Relaxed structures from a DFT study of these cases:
- Cl on S's site with added H near the interface of amorphous HfO2 on monolayer MoS2
- Cl on S's site near the interface of amorphous HfO2 on monolayer MoS2

They can include metastable forms and reference structures, such as a clean host or a free molecule. Learned potentials proposed many of the starting structures, and made any amorphous part.

A periodic cell (ClH8Hf46Mo16O96S31, charge -2, net moment 1 μB), relaxed in r2SCAN+rVV10:
198
Lattice="12.6898 0 0 0 10.9897 0 0 0 19.6023" pbc="T T T"
S 7.722 1.178 1.433
S 4.506 1.167 1.516
S 10.93 1.192 1.542
S 2.923 3.933 1.524
S 6.114 3.948 1.451
S 9.331 3.931 1.484
S 12.512 3.922 1.524
S 1.383 6.699 1.523
S 7.707 6.68 1.482
S 10.911 6.685 1.488
S 6.117 9.392 1.505
S 9.318 9.449 1.53
S 12.508 9.452 1.527
S 1.448 1.144 1.632
S 4.501 6.701 1.553
S 2.971 9.513 1.614
Mo 6.132 0.263 2.97
Mo 4.547 3.017 2.984
Mo 7.703 3.018 3.002
Mo 6.129 5.755 3.046
Mo 9.299 5.769 3.03
Mo 7.711 8.496 3.049
Mo 9.287 0.297 3.051
Mo 12.468 0.255 3.127
Mo 1.383 3.017 3.124
Mo 10.9 3.04 3.073
Mo 2.949 5.758 3.091
Mo 12.487 5.768 3.066
Mo 1.363 8.501 3.1
Mo 4.552 8.512 3.11
Mo 10.911 8.512 3.053
Mo 3.067 0.321 3.253
S 7.637 1.21 4.581
S 10.834 1.214 4.639
S 3.017 3.901 4.641
S 6.119 3.878 4.582
S 9.271 3.943 4.585
S 12.474 3.962 4.639
S 4.564 6.655 4.634
S 7.715 6.668 4.599
S 10.87 6.674 4.593
S 9.294 9.421 4.577
S 12.474 9.402 4.638
S 6.145 9.464 4.617
S 1.337 1.187 4.696
S 1.371 6.662 4.654
S 2.953 9.368 4.684
Cl 4.25 0.923 5.463
H 8.968 10.132 6.643
H 11.31 7.546 6.845
H 8.935 3.457 7.116
O 11.881 10.741 7.251
O 9.121 10.791 7.334
O 2.498 2.316 7.357
O 11.992 2.637 7.366
H 6.224 5.517 7.384
O 12.127 7.612 7.357
Hf 10.668 1.242 7.467
O 1.507 4.853 7.632
O 6.666 6.366 7.55
O 3.604 6.636 7.679
O 5.29 3.933 7.816
O 4.306 9.833 7.835
O 8.873 2.892 7.907
O 1.891 9.861 7.922
Hf 3.099 0.618 8.201
O 5.153 1.161 8.297
Hf 3.519 4.717 8.265
O 10.984 5.061 8.337
Hf 0.939 2.95 8.403
Hf 12.658 9.386 8.386
O 7.542 9.016 8.49
Hf 6.577 2.665 8.641
Hf 0.055 5.927 8.553
Hf 3.234 8.28 8.615
Hf 5.966 10.269 8.831
O 1.264 7.603 9.06
O 7.488 0.735 9.233
O 0.985 1.163 9.265
Hf 7.173 7.076 9.257
O 10.418 0.794 9.393
O 9.098 6.505 9.421
O 10.695 8.919 9.417
Hf 9.081 10.116 9.383
O 7.448 4.502 9.562
Hf 9.584 4.468 9.598
O 5.281 8.134 9.58
O 2.916 3.283 9.67
O 0.536 4.366 9.916
O 3.151 0.238 10.239
O 3.7 5.604 10.172
O 0.428 9.788 10.351
O 5.945 2.61 10.518
O 12.17 6.632 10.453
O 11.107 3.266 10.574
O 3.036 8.366 10.747
O 5.792 10.63 10.769
Hf 10.197 7.43 10.934
O 8.429 8.607 10.857
O 8.549 2.723 10.979
O 6.483 6.294 11.12
Hf 1.171 0.608 11.155
Hf 0.857 8.024 11.168
O 8.867 0.008 11.301
Hf 10.303 1.627 11.279
Hf 4.599 7.043 11.284
Hf 7.099 1.129 11.405
O 10.234 5.412 11.375
Hf 2.948 4.093 11.484
Hf 6.837 4.228 11.556
Hf 12.177 4.76 11.642
Hf 4.019 10.27 11.802
O 1.491 5.508 11.982
O 1.783 2.371 12.107
O 11.63 8.348 12.128
O 12.041 0.835 12.165
O 4.893 4.303 12.312
O 5.197 8.687 12.483
O 2.067 10.327 12.468
Hf 8.258 9.374 12.758
O 4.537 0.694 13.016
O 6.87 2.496 13.027
O 8.196 4.748 13.028
O 9.281 7.47 12.992
O 1.51 7.967 13.026
O 3.751 6.613 13.134
O 7.131 10.952 13.17
O 9.808 1.777 13.27
O 12.302 3.658 13.372
O 9.954 9.917 13.509
O 2.779 4.108 13.706
O 12.188 6.234 13.652
Hf 1.784 6.159 13.995
Hf 11.183 0.446 14.11
Hf 1.321 2.674 14.139
Hf 11.059 8.024 14.059
O 6.024 6.043 14.193
Hf 8.536 3.084 14.28
Hf 5.023 7.835 14.327
Hf 5.89 0.963 14.431
Hf 8.059 6.363 14.385
O 7.186 8.395 14.385
Hf 1.604 9.54 14.369
Hf 4.644 4.558 14.458
O 12.257 9.68 14.531
O 1.719 0.621 14.658
O 3.543 9.163 14.842
O 4.783 2.577 15.121
O 10 6.241 15.132
Hf 11.567 4.857 15.175
O 12.448 1.834 15.335
O 0.937 4.651 15.328
O 1.334 7.623 15.373
O 7.518 1.864 15.535
O 10.19 3.342 15.452
O 7.811 4.604 15.495
O 3.441 5.936 15.476
O 5.698 10.371 15.634
O 10.189 0.614 15.782
O 9.943 8.78 15.847
O 2.258 2.675 16.104
O 11.986 6.617 16.427
O 5.245 7.884 16.359
O 7.861 7.004 16.458
O 5.294 4.586 16.575
Hf 7.076 8.964 16.593
O 1.635 9.757 16.638
Hf 1.278 0.798 16.709
Hf 3.894 9.597 16.844
Hf 11.224 2.161 17.029
Hf 4.232 2.541 17.087
Hf 10.168 7.191 17.106
O 8.081 10.608 17.1
O 11.833 4.157 17.154
Hf 0.82 7.814 17.248
O 3.343 0.611 17.271
Hf 1.226 4.064 17.297
Hf 7.219 5.141 17.323
Hf 10.257 10.264 17.327
O 12.072 0.196 17.383
Hf 7.739 1.616 17.514
Hf 3.811 6.081 17.452
O 1.628 6.009 17.828
O 3.058 7.999 17.788
O 5.793 1.653 17.903
O 11.591 8.553 17.915
O 0.543 2.284 17.999
O 3.254 4.092 18.023
O 7.854 3.5 18.103
O 5.644 9.549 18.115
O 9.749 1.331 18.166
O 9.178 5.722 18.202
O 8.924 8.595 18.208
O 5.695 6.153 18.475
H 5.818 10.395 18.554
H 9.544 4.98 18.699
H 5.848 6.78 19.192
H 8.834 8.543 19.169

A periodic cell (ClH8Hf46Mo16O96S31, charge -1), relaxed in r2SCAN+rVV10:
198
Lattice="12.6898 0 0 0 10.9897 0 0 0 19.6023" pbc="T T T"
S 12.609 9.686 1.45
S 7.762 1.441 1.544
S 1.458 1.452 1.461
S 10.999 1.465 1.495
S 9.407 4.177 1.508
S 12.611 4.176 1.505
S 1.51 6.901 1.507
S 11.006 6.915 1.46
S 7.796 6.959 1.505
S 3.076 9.654 1.454
S 9.409 9.721 1.485
S 4.657 1.477 1.587
S 3.116 4.167 1.603
S 6.19 4.179 1.578
S 4.633 6.96 1.575
S 6.222 9.761 1.579
Mo 3.023 0.497 2.944
Mo 9.424 0.547 3.045
Mo 12.581 0.522 3.029
Mo 9.407 6.031 3.032
Mo 12.593 6.016 3.047
Mo 1.492 8.755 3.024
Mo 11.018 8.765 2.994
Mo 1.483 3.248 3.088
Mo 7.83 3.292 3.083
Mo 11.006 3.285 3.067
Mo 3.076 6.02 3.123
Mo 6.243 6.049 3.096
Mo 4.631 8.798 3.093
Mo 7.827 8.794 3.064
Mo 6.205 0.579 3.179
Mo 4.673 3.25 3.204
S 1.506 1.39 4.584
S 10.996 1.439 4.618
S 7.881 1.467 4.644
S 9.427 4.219 4.621
S 12.589 4.199 4.621
S 10.99 6.947 4.56
S 1.469 6.953 4.629
S 7.854 6.969 4.616
S 3.048 9.735 4.61
S 9.452 9.674 4.555
S 12.598 9.664 4.552
S 3.046 4.189 4.699
S 6.292 4.245 4.669
S 4.661 6.969 4.662
S 6.244 9.681 4.672
Cl 4.955 1.616 5.101
H 8.978 10.099 6.665
H 11.287 7.437 6.882
H 8.96 3.394 7.144
O 2.451 2.044 7.253
O 11.849 10.652 7.268
O 9.094 10.769 7.35
O 12.005 2.576 7.373
H 6.244 5.426 7.399
O 12.117 7.508 7.372
Hf 10.673 1.186 7.518
O 6.66 6.293 7.543
O 1.532 4.753 7.62
O 3.594 6.606 7.627
O 5.273 3.866 7.792
O 4.255 9.779 7.827
O 8.892 2.808 7.919
O 1.853 9.763 7.975
Hf 3.043 0.502 8.322
O 5.107 1.075 8.283
Hf 3.536 4.714 8.256
Hf 0.989 2.843 8.356
O 10.964 4.98 8.353
Hf 12.608 9.282 8.406
O 7.511 8.958 8.481
Hf 6.534 2.576 8.643
Hf 0.048 5.812 8.567
Hf 3.204 8.203 8.636
Hf 5.926 10.194 8.847
O 1.25 7.493 9.075
O 7.446 0.658 9.244
O 0.987 1.093 9.302
Hf 7.147 7.024 9.255
O 10.407 0.714 9.425
O 9.058 6.417 9.426
O 10.654 8.836 9.414
Hf 9.048 10.049 9.396
O 2.928 3.19 9.59
O 7.419 4.392 9.556
Hf 9.553 4.384 9.607
O 5.243 8.067 9.577
O 0.544 4.249 9.918
O 3.639 5.551 10.147
O 3.114 0.167 10.327
O 12.133 6.536 10.446
O 0.39 9.689 10.366
O 5.9 2.524 10.515
O 11.072 3.181 10.583
O 3.008 8.282 10.773
O 5.74 10.556 10.783
Hf 10.159 7.342 10.94
O 8.388 8.527 10.851
O 8.508 2.639 11.007
O 6.448 6.211 11.095
Hf 1.115 0.505 11.196
Hf 0.825 7.918 11.181
Hf 10.261 1.551 11.311
Hf 4.565 6.95 11.303
O 8.826 10.918 11.31
Hf 7.054 1.052 11.422
Hf 2.873 3.997 11.435
O 10.201 5.327 11.383
Hf 6.789 4.148 11.549
Hf 12.143 4.667 11.638
Hf 3.984 10.168 11.857
O 1.453 5.442 11.967
O 1.735 2.292 12.093
O 11.588 8.25 12.133
O 11.995 0.746 12.198
O 4.823 4.253 12.267
O 5.192 8.587 12.488
O 2.022 10.233 12.497
Hf 8.208 9.285 12.763
O 6.804 2.424 13.034
O 8.146 4.668 13.026
O 9.23 7.382 12.99
O 1.459 7.88 13.043
O 4.488 0.598 13.061
O 3.705 6.545 13.144
O 7.09 10.873 13.184
O 9.76 1.683 13.295
O 12.26 3.573 13.369
O 9.905 9.821 13.521
O 2.73 4.021 13.678
O 12.146 6.145 13.652
Hf 1.74 6.069 13.996
Hf 11.131 0.348 14.141
Hf 1.275 2.588 14.141
Hf 11.011 7.933 14.066
O 5.976 5.948 14.185
Hf 8.489 3.007 14.278
Hf 4.984 7.744 14.34
Hf 4.592 4.463 14.438
Hf 8.01 6.277 14.389
O 7.144 8.308 14.396
Hf 1.559 9.446 14.391
Hf 5.853 0.874 14.457
O 12.208 9.579 14.555
O 1.662 0.532 14.668
O 3.513 9.091 14.847
O 4.738 2.495 15.12
O 9.952 6.16 15.133
Hf 11.521 4.773 15.173
O 12.396 1.752 15.342
O 0.891 4.559 15.325
O 1.319 7.528 15.386
O 7.483 1.779 15.535
O 10.141 3.263 15.456
O 7.763 4.518 15.501
O 3.393 5.823 15.473
O 5.665 10.288 15.675
O 10.136 0.526 15.811
O 9.872 8.704 15.877
O 2.213 2.589 16.105
O 11.941 6.552 16.406
O 5.205 7.787 16.365
O 7.809 6.913 16.468
O 5.243 4.494 16.583
Hf 7.045 8.875 16.605
O 1.597 9.67 16.649
Hf 1.233 0.713 16.717
Hf 3.86 9.508 16.858
Hf 11.177 2.082 17.037
Hf 4.186 2.46 17.088
Hf 10.123 7.107 17.109
O 11.782 4.085 17.157
O 8.033 10.521 17.157
O 3.298 0.525 17.29
Hf 1.176 3.981 17.295
Hf 7.162 5.055 17.326
Hf 0.777 7.729 17.253
O 12.028 0.113 17.399
Hf 3.761 5.984 17.447
Hf 10.211 10.18 17.366
Hf 7.7 1.541 17.509
O 1.575 5.922 17.84
O 3.021 7.906 17.794
O 5.754 1.575 17.891
O 11.549 8.464 17.929
O 0.489 2.207 18
O 3.198 3.998 18.039
O 7.805 3.425 18.127
O 9.705 1.257 18.191
O 9.122 5.654 18.22
O 8.883 8.498 18.243
O 5.614 9.395 18.154
O 5.631 6.056 18.501
H 5.817 10.214 18.629
H 9.493 4.891 18.68
H 5.776 6.784 19.119
H 8.742 8.316 19.179

A periodic cell (ClH8Hf46Mo16O96S31, net moment 1 μB), relaxed in r2SCAN+rVV10:
198
Lattice="12.6898 0 0 0 10.9897 0 0 0 19.6023" pbc="T T T"
S 1.395 1.435 1.499
S 7.723 1.419 1.522
S 10.933 1.435 1.515
S 6.137 4.17 1.549
S 9.347 4.151 1.513
S 12.542 4.155 1.519
S 1.436 6.896 1.514
S 7.737 6.924 1.503
S 10.942 6.896 1.47
S 3.015 9.648 1.495
S 9.348 9.695 1.501
S 12.544 9.67 1.47
S 4.573 1.436 1.614
S 3.025 4.165 1.589
S 4.568 6.941 1.574
S 6.165 9.707 1.568
Mo 2.933 0.477 3.026
Mo 9.342 6.005 3.038
Mo 1.424 8.736 3.048
Mo 10.954 8.74 3.012
Mo 6.192 0.52 3.141
Mo 9.343 0.522 3.062
Mo 12.513 0.5 3.057
Mo 1.419 3.247 3.112
Mo 7.754 3.26 3.075
Mo 10.939 3.26 3.08
Mo 3.002 6.007 3.121
Mo 6.176 6.016 3.093
Mo 12.524 5.997 3.057
Mo 4.591 8.768 3.114
Mo 7.762 8.755 3.067
Mo 4.599 3.279 3.159
S 1.393 1.39 4.627
S 10.919 1.416 4.627
S 9.349 4.19 4.622
S 12.513 4.187 4.639
S 1.399 6.928 4.64
S 7.784 6.93 4.62
S 10.921 6.92 4.576
S 9.38 9.641 4.566
S 12.526 9.638 4.578
S 2.978 9.674 4.636
S 7.797 1.443 4.65
S 2.993 4.186 4.693
S 6.212 4.209 4.662
S 4.601 6.934 4.668
S 6.201 9.655 4.67
Cl 4.718 1.497 4.893
H 9.024 10.102 6.684
H 11.218 7.433 6.994
O 2.47 2.035 7.225
H 9.001 3.405 7.157
O 12.037 2.574 7.338
O 11.862 10.654 7.26
H 6.268 5.424 7.423
O 12.102 7.509 7.373
O 9.113 10.792 7.351
Hf 10.698 1.192 7.549
O 6.682 6.298 7.539
O 1.561 4.76 7.607
O 3.612 6.617 7.618
O 5.296 3.869 7.777
O 4.275 9.789 7.816
O 8.924 2.805 7.92
O 1.872 9.773 7.963
Hf 3.064 0.509 8.321
O 5.137 1.082 8.254
Hf 1.014 2.849 8.34
Hf 3.564 4.724 8.262
O 10.983 4.982 8.343
Hf 12.625 9.284 8.405
O 7.534 8.968 8.475
Hf 0.069 5.814 8.565
Hf 3.222 8.213 8.632
Hf 6.559 2.583 8.653
Hf 5.947 10.202 8.845
O 1.266 7.504 9.057
O 7.467 0.668 9.246
O 1.009 1.103 9.292
Hf 7.171 7.034 9.256
O 10.442 0.709 9.444
O 9.081 6.425 9.423
O 10.672 8.842 9.408
Hf 9.068 10.055 9.406
O 2.948 3.192 9.576
O 7.441 4.398 9.553
Hf 9.575 4.393 9.61
O 5.265 8.078 9.57
O 0.558 4.251 9.901
O 3.67 5.551 10.146
O 3.135 0.173 10.322
O 12.159 6.54 10.443
O 0.409 9.697 10.358
O 5.915 2.532 10.517
O 11.091 3.185 10.58
O 3.026 8.285 10.764
O 8.409 8.534 10.849
O 5.757 10.567 10.779
Hf 10.182 7.347 10.941
O 8.526 2.647 11.009
O 6.469 6.219 11.091
Hf 1.132 0.514 11.19
Hf 0.847 7.927 11.176
Hf 10.28 1.562 11.324
Hf 4.586 6.961 11.3
O 8.845 10.926 11.315
Hf 7.072 1.059 11.427
Hf 2.905 3.992 11.435
O 10.225 5.333 11.381
Hf 6.813 4.157 11.552
Hf 12.169 4.669 11.635
Hf 4.004 10.18 11.858
O 1.482 5.433 11.959
O 1.758 2.297 12.087
O 11.611 8.258 12.13
O 12.017 0.753 12.203
O 4.85 4.256 12.271
O 5.21 8.596 12.485
O 2.04 10.24 12.49
Hf 8.233 9.294 12.763
O 6.827 2.432 13.038
O 8.168 4.676 13.03
O 9.254 7.39 12.989
O 1.481 7.883 13.035
O 4.51 0.616 13.054
O 3.73 6.551 13.141
O 7.109 10.878 13.184
O 9.781 1.689 13.303
O 12.282 3.575 13.366
O 9.93 9.828 13.524
O 12.17 6.148 13.643
O 2.757 4.022 13.677
Hf 1.766 6.071 13.988
Hf 11.157 0.352 14.144
Hf 1.3 2.591 14.139
Hf 11.037 7.937 14.063
O 5.999 5.954 14.19
Hf 8.512 3.017 14.282
Hf 5.006 7.75 14.336
Hf 4.617 4.466 14.439
Hf 8.033 6.285 14.39
O 7.166 8.318 14.395
Hf 1.582 9.451 14.385
Hf 5.874 0.886 14.452
O 12.231 9.582 14.559
O 1.686 0.538 14.667
O 3.539 9.103 14.838
O 4.765 2.503 15.132
O 9.974 6.167 15.131
Hf 11.546 4.779 15.166
O 12.422 1.758 15.348
O 0.916 4.563 15.319
O 1.355 7.532 15.379
O 7.503 1.789 15.539
O 10.164 3.271 15.461
O 7.789 4.527 15.509
O 3.417 5.823 15.473
O 5.69 10.303 15.676
O 10.16 0.535 15.816
O 9.892 8.715 15.881
O 2.241 2.594 16.107
O 11.967 6.567 16.389
O 5.228 7.8 16.363
O 7.831 6.928 16.472
O 5.266 4.503 16.6
Hf 7.069 8.894 16.591
O 1.621 9.675 16.646
Hf 1.257 0.719 16.716
Hf 3.88 9.514 16.85
Hf 11.201 2.093 17.038
Hf 4.211 2.463 17.096
Hf 10.147 7.113 17.104
O 11.809 4.097 17.157
Hf 0.802 7.734 17.242
O 8.057 10.532 17.174
O 3.321 0.531 17.298
Hf 1.202 3.988 17.289
Hf 7.179 5.071 17.327
O 12.051 0.123 17.411
Hf 3.783 5.991 17.443
Hf 10.236 10.186 17.362
Hf 7.724 1.557 17.508
O 1.599 5.929 17.843
O 3.048 7.915 17.8
O 5.778 1.575 17.919
O 11.579 8.465 17.933
O 0.517 2.218 18.008
O 7.807 3.44 18.148
O 3.224 4.002 18.051
O 9.726 1.281 18.197
O 9.149 5.662 18.226
O 5.636 9.422 18.151
O 8.92 8.504 18.251
O 5.651 6.1 18.512
H 9.525 4.873 18.634
H 5.834 10.281 18.554
H 5.808 6.92 18.997
H 8.785 8.308 19.183

A periodic cell (ClH8Hf46Mo16O96S31, net moment 1 μB), relaxed in r2SCAN+rVV10:
198
Lattice="12.6898 0 0 0 10.9897 0 0 0 19.6023" pbc="T T T"
S 7.656 1.406 1.53
S 10.87 1.423 1.546
S 9.286 4.142 1.517
S 12.461 4.144 1.524
S 2.896 4.182 1.525
S 6.114 4.187 1.483
S 1.347 6.918 1.504
S 4.491 6.946 1.542
S 7.682 6.924 1.485
S 10.87 6.897 1.475
S 2.934 9.697 1.538
S 9.279 9.694 1.511
S 12.469 9.675 1.49
S 1.357 1.403 1.557
S 4.498 1.426 1.602
S 6.093 9.7 1.557
Mo 4.523 3.325 3.018
Mo 9.27 5.998 3.037
Mo 10.879 8.735 3.026
Mo 2.904 0.488 3.143
Mo 6.104 0.493 3.136
Mo 9.263 0.51 3.081
Mo 12.447 0.486 3.095
Mo 1.34 3.239 3.112
Mo 7.682 3.254 3.066
Mo 10.868 3.26 3.095
Mo 2.918 6.006 3.083
Mo 6.109 6.011 3.054
Mo 12.452 5.994 3.057
Mo 1.345 8.737 3.066
Mo 7.687 8.74 3.06
Mo 4.515 8.762 3.102
S 10.838 1.413 4.645
S 2.956 4.171 4.645
S 6.102 4.184 4.614
S 9.264 4.186 4.624
S 12.446 4.189 4.647
S 1.335 6.908 4.634
S 4.527 6.911 4.632
S 7.698 6.911 4.607
S 10.847 6.909 4.582
S 9.293 9.626 4.575
S 12.446 9.621 4.606
S 1.302 1.404 4.663
S 7.696 1.44 4.65
S 2.906 9.623 4.661
S 6.129 9.63 4.663
Cl 4.509 1.284 4.876
H 9.014 10.106 6.684
H 11.234 7.426 6.989
O 2.481 2.023 7.218
H 9.014 3.399 7.154
O 12.057 2.567 7.331
O 11.885 10.656 7.266
H 6.285 5.422 7.41
O 12.118 7.504 7.369
O 9.135 10.788 7.355
O 6.696 6.294 7.541
Hf 10.714 1.19 7.55
O 1.58 4.753 7.605
O 3.628 6.614 7.616
O 5.315 3.862 7.776
O 4.292 9.784 7.818
O 8.94 2.802 7.918
O 1.889 9.768 7.962
Hf 3.083 0.504 8.32
O 5.156 1.079 8.252
Hf 1.032 2.844 8.337
Hf 3.584 4.721 8.257
O 11.003 4.975 8.342
Hf 12.642 9.278 8.406
O 7.551 8.965 8.473
Hf 0.087 5.809 8.562
Hf 3.24 8.208 8.633
Hf 6.578 2.58 8.654
Hf 5.965 10.199 8.845
O 1.282 7.499 9.055
O 7.485 0.664 9.246
O 1.027 1.1 9.293
Hf 7.189 7.03 9.255
O 10.458 0.705 9.446
O 9.1 6.42 9.42
O 10.691 8.837 9.408
Hf 9.085 10.051 9.406
O 2.968 3.187 9.569
O 7.46 4.393 9.553
Hf 9.593 4.389 9.61
O 5.283 8.073 9.57
O 0.579 4.246 9.9
O 3.687 5.546 10.142
O 3.153 0.168 10.321
O 12.177 6.535 10.44
O 0.428 9.692 10.358
O 5.933 2.529 10.517
O 11.11 3.18 10.578
O 3.043 8.279 10.763
O 8.428 8.529 10.847
O 5.776 10.562 10.778
Hf 10.2 7.342 10.938
O 8.545 2.643 11.009
O 6.489 6.215 11.09
Hf 1.15 0.509 11.19
Hf 0.865 7.921 11.175
Hf 10.298 1.558 11.324
Hf 4.605 6.955 11.298
O 8.863 10.922 11.315
Hf 7.09 1.055 11.426
Hf 2.921 3.988 11.43
O 10.244 5.328 11.38
Hf 6.832 4.153 11.551
Hf 12.188 4.664 11.633
Hf 4.023 10.175 11.858
O 1.5 5.431 11.957
O 1.776 2.294 12.084
O 11.63 8.253 12.127
O 12.036 0.75 12.203
O 4.867 4.253 12.267
O 5.228 8.591 12.482
O 2.059 10.236 12.489
Hf 8.253 9.29 12.761
O 6.846 2.429 13.037
O 8.189 4.673 13.028
O 9.273 7.386 12.987
O 1.499 7.879 13.034
O 4.529 0.612 13.052
O 3.747 6.546 13.138
O 7.128 10.873 13.182
O 9.8 1.686 13.304
O 12.302 3.571 13.365
O 9.949 9.825 13.522
O 12.191 6.144 13.644
O 2.776 4.018 13.673
Hf 1.784 6.067 13.986
Hf 11.177 0.349 14.143
Hf 1.32 2.588 14.137
Hf 11.056 7.934 14.06
O 6.02 5.949 14.185
Hf 8.532 3.014 14.281
Hf 5.024 7.744 14.332
Hf 5.894 0.883 14.449
Hf 4.636 4.463 14.435
Hf 8.054 6.282 14.389
O 7.185 8.314 14.392
Hf 1.601 9.447 14.383
O 12.251 9.579 14.556
O 1.705 0.534 14.665
O 3.558 9.099 14.834
O 4.785 2.501 15.128
O 9.996 6.165 15.13
Hf 11.566 4.775 15.167
O 12.443 1.756 15.348
O 0.936 4.559 15.319
O 1.372 7.528 15.379
O 7.522 1.786 15.538
O 10.185 3.267 15.461
O 7.811 4.526 15.508
O 3.438 5.822 15.469
O 5.709 10.301 15.673
O 10.18 0.532 15.816
O 9.916 8.711 15.878
O 2.262 2.59 16.104
O 11.989 6.557 16.396
O 5.247 7.796 16.359
O 7.851 6.926 16.471
O 5.29 4.501 16.597
Hf 7.088 8.891 16.585
O 1.642 9.672 16.643
Hf 1.278 0.716 16.715
Hf 3.9 9.511 16.845
Hf 11.222 2.088 17.038
Hf 4.233 2.459 17.093
Hf 10.17 7.109 17.103
O 11.832 4.089 17.157
Hf 0.824 7.729 17.243
O 8.077 10.527 17.168
O 3.342 0.527 17.294
Hf 1.225 3.983 17.289
Hf 7.2 5.068 17.325
O 12.072 0.12 17.41
Hf 3.806 5.989 17.439
Hf 10.258 10.182 17.359
Hf 7.744 1.552 17.506
O 1.625 5.924 17.843
O 3.068 7.914 17.799
O 5.799 1.574 17.922
O 11.603 8.463 17.932
O 0.544 2.213 18.012
O 3.25 3.999 18.043
O 7.831 3.436 18.141
O 5.658 9.416 18.145
O 9.745 1.275 18.197
O 9.171 5.658 18.224
O 8.946 8.502 18.249
O 5.673 6.106 18.505
H 9.548 4.869 18.632
H 5.855 10.274 18.551
H 5.831 6.931 18.98
H 8.811 8.312 19.183
